Relaxed surfaces of Sr5Pt2Zn5 (C2/m)

Miller indices refer to the conventional cell with roughly a = 16.4 Å, b = 4.4 Å, c = 12.1 Å, beta = 129.4°. A slab's termination, or an adsorbate's site, needn't be the most stable one. Unless it was free, the lattice is the bulk crystal's, which may come from another functional.

A (20-1) slab (4 Pt, 10 Sr and 10 Zn atoms), relaxed in r2SCAN with the first 10 atoms held:
24
Lattice="4.315 0 0 -2.1575 9.3114 0 0 0 31.0409" pbc="T T F"
Pt 2.158 7.454 12.111
Sr 2.158 4.522 13.291
Zn 0 6.921 13.375
Zn 0 2.169 13.849
Sr 2.158 8.42 15.191
Zn 0 5.496 15.85
Sr 2.158 2.572 16.509
Zn 0 8.823 17.851
Zn 0 4.072 18.325
Sr 2.158 6.47 18.408
Zn 2.158 4.484 7.956
Sr 0 2.015 8.363
Zn 2.158 8.407 9.817
Zn 2.158 3.409 10.228
Sr 0 5.96 10.151
Pt 0 2.97 11.444
Sr 2.158 0.581 11.857
Pt 2.158 3.579 19.611
Sr 0 1.114 19.849
Pt 0 7.998 20.28
Sr 0 5.02 21.493
Zn 2.158 7.526 21.48
Zn 2.158 2.59 21.887
Sr 0 9.02 23.235

A (20-1) slab (8 Pt, 20 Sr and 20 Zn atoms), relaxed in r2SCAN:
48
Lattice="4.315 0 0 0 18.6227 0 0 0 31.6996" pbc="T T F"
Zn 0 13.856 7.962
Sr 2.158 11.398 8.345
Sr 0 2.008 8.488
Zn 2.158 8.49 9.764
Zn 0 17.744 9.834
Zn 2.158 3.509 10.22
Sr 0 6.029 10.161
Zn 0 12.779 10.228
Sr 2.158 15.32 10.155
Pt 0 3.058 11.425
Pt 2.158 12.324 11.454
Sr 0 9.95 11.841
Sr 2.158 0.616 11.879
Pt 2.158 7.496 12.032
Pt 0 16.788 12.126
Sr 2.158 4.611 13.281
Zn 0 6.991 13.307
Sr 0 13.873 13.282
Zn 2.158 16.255 13.377
Zn 0 2.242 13.849
Zn 2.158 11.534 13.88
Sr 2.158 8.428 15.189
Sr 0 17.722 15.219
Zn 2.158 14.811 15.83
Zn 0 5.492 15.87
Sr 2.158 2.581 16.481
Sr 0 11.875 16.51
Zn 0 8.77 17.82
Zn 2.158 18.061 17.851
Zn 0 4.049 18.323
Sr 2.158 6.431 18.418
Zn 2.158 13.312 18.393
Sr 0 15.693 18.418
Pt 2.158 3.515 19.574
Pt 0 12.808 19.667
Sr 0 1.065 19.821
Sr 2.158 10.353 19.859
Pt 0 7.979 20.246
Pt 2.158 17.246 20.275
Sr 0 4.984 21.545
Zn 2.158 7.524 21.472
Sr 2.158 14.274 21.538
Zn 0 16.795 21.479
Zn 2.158 2.56 21.865
Zn 0 11.814 21.936
Sr 2.158 18.295 23.212
Sr 0 8.905 23.354
Zn 2.158 6.447 23.738

A (001) slab (4 Pt, 10 Sr and 10 Zn atoms), relaxed in r2SCAN with the first 11 atoms held:
24
Lattice="4.315 0 0 -2.1575 8.169 0 0 0 32.5164" pbc="T T F"
Zn 0 6.137 12.473
Pt 2.158 7.361 13.092
Sr 2.158 4.222 13.844
Zn 0 1.541 14.065
Sr 0 7.53 15.527
Zn 2.158 5.351 16.989
Sr 0 2.67 17.21
Pt 2.158 7.7 17.962
Zn 2.158 0.755 18.581
Sr 0 5.746 19.376
Zn 2.158 3.127 20.172
Zn 0 6.077 7.615
Sr 2.158 3.18 7.996
Pt 2.158 0.094 8.775
Zn 0 1.271 9.192
Sr 2.158 6.355 10.102
Zn 0 3.754 10.926
Sr 2.158 1.133 11.661
Sr 0 0.52 20.917
Zn 2.158 5.491 21.779
Pt 0 6.7 22.49
Sr 0 3.572 23.107
Zn 2.158 0.984 23.222
Sr 2.158 7.109 24.597

A (10-2) slab (8 Pt, 20 Sr and 20 Zn atoms), relaxed in r2SCAN:
48
Lattice="4.315 0 0 0 26.8067 0 0 0 25.1256" pbc="T T F"
Zn 0 3.728 7.719
Sr 0 6.881 7.786
Zn 0 25.521 7.823
Pt 2.158 14.307 8.199
Sr 2.158 1.328 8.295
Sr 2.158 17.507 8.427
Sr 2.158 22.861 8.353
Sr 0 12.009 8.463
Pt 2.158 4.684 8.599
Zn 0 15.281 8.902
Zn 0 20.245 8.993
Zn 2.158 9.154 9.132
Zn 2.158 6.668 10.171
Pt 0 22.265 10.512
Zn 2.158 11.191 10.798
Sr 0 3.991 10.943
Sr 0 25.52 11.036
Sr 2.158 14.366 11.111
Zn 0 17.182 11.176
Sr 2.158 19.92 11.381
Sr 0 8.976 11.495
Zn 2.158 23.214 11.532
Zn 2.158 1.408 11.598
Pt 0 12.096 11.788
Pt 2.158 3.256 13.338
Zn 0 13.944 13.527
Sr 2.158 6.377 13.631
Zn 0 18.945 13.593
Sr 0 22.239 13.745
Sr 0 0.986 14.014
Zn 2.158 24.977 13.95
Sr 2.158 16.639 14.089
Sr 2.158 11.362 14.182
Zn 0 4.162 14.328
Pt 2.158 19.894 14.614
Zn 0 8.684 14.955
Zn 0 6.198 15.994
Zn 2.158 21.914 16.133
Zn 2.158 0.071 16.223
Pt 0 10.668 16.527
Sr 2.158 3.343 16.663
Sr 0 24.652 16.699
Sr 0 14.025 16.831
Sr 0 19.298 16.773
Pt 0 1.046 16.927
Sr 2.158 8.472 17.339
Zn 2.158 16.638 17.303
Zn 2.158 11.624 17.407

A (20-3) slab (12 Pt, 30 Sr and 30 Zn atoms), relaxed in r2SCAN with the first 26 atoms held:
72
Lattice="8.6301 0 0 -2.1575 19.352 0 0 0 27.164" pbc="T T F"
Sr 2.158 7.166 11.621
Sr 6.473 7.166 11.621
Zn 0 4.552 11.858
Zn 4.315 4.552 11.858
Zn 0 14.576 12.195
Zn 4.315 14.576 12.195
Sr 2.158 12.238 12.478
Sr 6.473 12.238 12.478
Sr 0 17.746 13.023
Sr 4.315 17.746 13.023
Pt 2.158 15.353 13.325
Pt 6.473 15.353 13.325
Zn 0 1.073 13.582
Zn 4.315 1.073 13.582
Pt 0 6.146 13.839
Pt 4.315 6.146 13.839
Sr 2.158 3.753 14.141
Sr 6.473 3.753 14.141
Sr 0 9.261 14.686
Sr 4.315 9.261 14.686
Zn 2.158 6.923 14.969
Zn 6.473 6.923 14.969
Zn 2.158 16.947 15.306
Zn 6.473 16.947 15.306
Sr 0 14.333 15.543
Sr 4.315 14.333 15.543
Zn 3.416 17.749 7.712
Zn 0.905 17.751 7.714
Sr 6.474 19.276 7.907
Zn 2.148 7.436 8.347
Zn 6.483 7.435 8.349
Sr 0 5.051 8.64
Sr 4.316 5.112 8.627
Sr 2.153 10.539 8.83
Sr 6.48 10.537 8.822
Pt 0.001 8.233 9.383
Pt 4.315 8.229 9.372
Pt -0.111 18.185 9.901
Pt 4.426 18.185 9.901
Sr 2.157 15.645 9.987
Sr 6.472 15.76 9.998
Zn -0.003 12.791 10.229
Zn 4.321 12.778 10.232
Zn 2.158 18.822 10.743
Sr 2.198 1.91 10.86
Sr 6.434 1.91 10.86
Zn 6.473 19.008 11.148
Zn -0.004 9.976 11.194
Zn 4.323 9.985 11.176
Zn 0 2.491 16.016
Zn 2.149 11.514 15.988
Zn 6.477 11.523 15.97
Sr 2.196 0.237 16.304
Sr 6.432 0.237 16.304
Zn 4.314 2.677 16.421
Zn 2.152 8.721 16.932
Zn 6.475 8.708 16.935
Sr 0 5.739 17.166
Sr 4.315 5.854 17.177
Pt 2.046 3.314 17.263
Pt 6.583 3.314 17.263
Pt 2.157 13.27 17.792
Pt 6.472 13.266 17.781
Sr -0.007 10.962 18.342
Sr 4.32 10.96 18.334
Sr 2.157 16.387 18.537
Sr 6.472 16.448 18.524
Zn -0.011 14.064 18.815
Zn 4.324 14.063 18.817
Sr -0.001 2.223 19.257
Zn 5.568 3.748 19.45
Zn 3.056 3.75 19.452
